Relaxed structures: F-43m BeTe(110) on Pm-3m SrTiO3(100)

2 cells of BeTe(110) on 3 of SrTiO3(100), with [1-10] along [010]; the film is strained by +3.7% and −2.2% in the plane and −0.7% along its normal. The learned potential PET-MAD placed the film on the substrate, for up to three pairs of terminations. DFT then relaxed up to 6 Å on each side of the interface, with the rest of the substrate held and the rest of the film rigid, and the same atoms of each slab alone.

The interface (20 Be, 45 O, 15 Sr, 20 Te and 15 Ti atoms), relaxed in r2SCAN+rVV10:
115
Lattice="3.902 0 0 0 11.7059 0 0 0 51.2" pbc="T T F"
O 1.948 1.948 6.543
O 1.948 5.85 6.543
O 1.948 9.752 6.543
Sr 0.004 0.002 6.752
Sr 0.004 3.904 6.752
Sr 0.004 7.806 6.752
Ti 1.952 1.952 8.444
Ti 1.952 5.854 8.444
Ti 1.952 9.756 8.444
O 3.901 1.949 8.489
O 1.95 3.9 8.488
O 3.901 5.851 8.489
O 1.95 7.802 8.488
O 3.901 9.753 8.489
O 1.95 11.704 8.488
Sr 0.002 0.001 10.497
O 1.95 1.949 10.455
Sr 0.002 3.903 10.497
O 1.95 5.851 10.455
Sr 0.002 7.805 10.497
O 1.95 9.753 10.455
O 1.951 0 12.39
O 0 1.951 12.39
Ti 1.951 1.951 12.39
O 1.951 3.902 12.39
O 0 5.853 12.39
Ti 1.951 5.853 12.39
O 1.951 7.804 12.39
O 0 9.755 12.39
Ti 1.951 9.755 12.39
Sr 0 0 14.341
O 1.951 1.951 14.341
Sr 0 3.902 14.341
O 1.951 5.853 14.341
Sr 0 7.804 14.341
O 1.951 9.755 14.341
O 1.951 0 16.292
O 0 1.951 16.292
Ti 1.951 1.951 16.292
O 1.951 3.902 16.292
O 0 5.853 16.292
Ti 1.951 5.853 16.292
O 1.951 7.804 16.292
O 0 9.755 16.292
Ti 1.951 9.755 16.292
Sr 0 0 18.243
O 1.951 1.951 18.243
Sr 0 3.902 18.243
O 1.951 5.853 18.243
Sr 0 7.804 18.243
O 1.951 9.755 18.243
O 1.96 3.899 20.105
O 3.894 1.939 20.186
Ti 1.946 1.984 20.177
Ti 1.947 5.848 20.207
O 0.029 5.85 20.188
O 1.969 7.791 20.199
Ti 1.922 9.748 20.167
O 0.013 9.758 20.157
O 1.95 0.009 20.259
Sr 3.863 0.016 22.139
O 1.985 9.659 22.112
O 1.904 2.199 22.154
Sr 0.025 3.931 22.154
O 2.04 5.707 22.157
Sr 3.891 7.775 22.192
O 1.873 11.678 23.81
O 3.788 1.872 23.921
O 0.113 5.758 23.875
Ti 1.86 9.831 23.946
Ti 1.985 1.903 24.007
O 1.984 7.766 24.05
O 0.047 9.701 23.979
Ti 1.934 6.003 24.113
O 1.682 3.552 24.861
Be 1.285 3.998 26.287
Te 3.128 5.483 26.764
Te 2.989 11.209 26.775
Be 1.041 10.066 27.411
Te 1.068 2.476 28.541
Be 3.004 1.046 28.744
Be 3.032 6.787 28.766
Te 1.081 8.227 28.827
Be 1.09 3.856 30.623
Te 3.042 5.331 30.712
Be 1.098 9.782 30.747
Te 3.046 11.253 30.708
Be 3.045 0.968 32.677
Te 1.094 2.443 32.676
Be 3.045 6.821 32.677
Te 1.094 8.296 32.676
Be 1.094 3.895 34.658
Te 3.045 5.369 34.657
Be 1.094 9.748 34.658
Te 3.045 11.222 34.657
Be 3.045 0.968 36.64
Te 1.094 2.443 36.639
Be 3.045 6.821 36.64
Te 1.094 8.296 36.639
Be 1.094 3.895 38.621
Te 3.045 5.369 38.62
Be 1.094 9.748 38.621
Te 3.045 11.222 38.62
Be 3.046 0.977 40.58
Te 1.096 2.451 40.597
Be 3.046 6.83 40.58
Te 1.096 8.304 40.597
Be 1.095 3.889 42.622
Te 3.047 5.361 42.555
Be 1.095 9.742 42.622
Te 3.047 11.214 42.555
Be 3.045 1.384 44.023
Be 3.045 7.237 44.023
Te 1.096 2.537 44.664
Te 1.096 8.39 44.664

The strained slab of F-43m BeTe(110) alone (20 Be and 20 Te atoms), relaxed in r2SCAN+rVV10:
40
Lattice="3.902 0 0 0 11.7059 0 0 0 32" pbc="T T F"
Te 3.11 5.439 6.984
Te 3.11 11.29 6.984
Be 1.158 4.285 7.626
Be 1.158 10.137 7.624
Be 3.11 0.937 9.026
Be 3.11 6.791 9.026
Te 1.159 2.409 9.093
Te 1.159 8.262 9.092
Be 1.158 3.878 11.068
Te 3.11 5.353 11.051
Be 1.158 9.731 11.068
Te 3.11 11.206 11.051
Be 3.108 0.943 13.029
Te 1.157 2.417 13.028
Be 3.108 6.795 13.029
Te 1.157 8.27 13.028
Be 1.157 3.869 15.01
Te 3.108 5.344 15.009
Be 1.157 9.722 15.01
Te 3.108 11.197 15.009
Be 3.108 0.943 16.992
Te 1.157 2.417 16.991
Be 3.108 6.795 16.992
Te 1.157 8.27 16.991
Be 1.157 3.869 18.973
Te 3.108 5.344 18.972
Be 1.157 9.722 18.973
Te 3.108 11.197 18.972
Be 3.109 0.951 20.932
Te 1.159 2.426 20.949
Be 3.109 6.804 20.932
Te 1.159 8.279 20.949
Te 3.11 5.335 22.907
Te 3.11 11.188 22.907
Be 1.159 3.863 22.974
Be 1.159 9.716 22.974
Be 3.109 1.358 24.375
Be 3.109 7.211 24.375
Te 1.159 2.511 25.016
Te 1.159 8.364 25.016

The interface (20 Be, 45 O, 15 Sr, 20 Te and 15 Ti atoms), relaxed in r2SCAN+rVV10:
115
Lattice="3.902 0 0 0 11.7059 0 0 0 51.84" pbc="T T F"
O 1.989 0.035 6.612
O 0.046 1.98 6.618
O 1.989 3.937 6.612
O 0.046 5.881 6.618
O 1.989 7.839 6.612
O 0.046 9.783 6.618
Ti 1.89 1.905 6.705
Ti 1.89 5.806 6.705
Ti 1.89 9.708 6.705
Sr 3.867 3.886 8.445
Sr 3.867 7.787 8.445
Sr 3.867 11.69 8.445
O 1.97 1.957 8.546
O 1.97 5.859 8.546
O 1.97 9.761 8.546
O 1.979 0.001 10.497
Ti 1.908 1.948 10.514
O 0.022 1.952 10.496
O 1.979 3.902 10.497
Ti 1.908 5.85 10.514
O 0.022 5.854 10.496
O 1.979 7.804 10.497
O 0.022 9.756 10.496
Ti 1.908 9.752 10.514
Sr 0 0 12.435
O 1.951 1.951 12.435
Sr 0 3.902 12.435
O 1.951 5.853 12.435
Sr 0 7.804 12.435
O 1.951 9.755 12.435
O 1.951 0 14.386
O 0 1.951 14.386
Ti 1.951 1.951 14.386
O 1.951 3.902 14.386
O 0 5.853 14.386
Ti 1.951 5.853 14.386
O 1.951 7.804 14.386
O 0 9.755 14.386
Ti 1.951 9.755 14.386
Sr 0 0 16.337
O 1.951 1.951 16.337
Sr 0 3.902 16.337
O 1.951 5.853 16.337
Sr 0 7.804 16.337
O 1.951 9.755 16.337
O 1.951 0 18.288
O 0 1.951 18.288
Ti 1.951 1.951 18.288
O 1.951 3.902 18.288
O 0 5.853 18.288
Ti 1.951 5.853 18.288
O 1.951 7.804 18.288
O 0 9.755 18.288
Ti 1.951 9.755 18.288
Sr 3.901 0.006 20.184
O 1.952 1.954 20.219
Sr 3.901 3.904 20.192
O 1.952 5.861 20.238
Sr 3.901 7.797 20.193
O 1.952 9.742 20.23
O 1.952 0 22.164
O 0.001 1.952 22.176
Ti 1.949 1.954 22.225
O 1.952 3.901 22.176
O 0.001 5.852 22.208
O 1.952 7.801 22.221
O 0.001 9.754 22.181
Ti 1.95 9.762 22.227
Ti 1.949 5.845 22.252
Sr 3.901 7.83 23.925
Sr 3.9 11.703 23.911
Sr 3.9 3.883 23.95
O 1.953 1.952 24.119
O 1.952 9.795 24.137
O 1.953 5.8 24.168
Te 0.009 1.329 27.212
Te 0.01 7.148 27.268
Be 1.961 5.932 27.745
Be 1.96 0.133 27.798
Be 0.009 2.661 29.276
Te 1.961 4.126 29.3
Be 0.009 8.532 29.281
Te 1.96 9.996 29.303
Te 0.01 1.231 31.282
Be 1.961 5.611 31.291
Te 0.01 7.087 31.281
Be 1.961 11.461 31.295
Be 0.01 2.68 33.263
Te 1.961 4.155 33.262
Be 0.01 8.534 33.263
Te 1.961 10.008 33.262
Te 0.01 1.229 35.244
Be 1.961 5.607 35.245
Te 0.01 7.082 35.244
Be 1.961 11.46 35.245
Be 0.01 2.68 37.226
Te 1.961 4.155 37.225
Be 0.01 8.534 37.226
Te 1.961 10.008 37.225
Te 0.01 1.229 39.207
Be 1.961 5.607 39.208
Te 0.01 7.082 39.207
Be 1.961 11.46 39.208
Be 0.011 2.689 41.167
Te 1.963 4.164 41.184
Be 0.011 8.542 41.167
Te 1.963 10.017 41.184
Te 0.012 1.22 43.142
Te 0.012 7.073 43.142
Be 1.962 5.601 43.209
Be 1.962 11.454 43.209
Be 0.01 3.096 44.61
Be 0.01 8.949 44.61
Te 1.963 4.249 45.251
Te 1.963 10.102 45.251
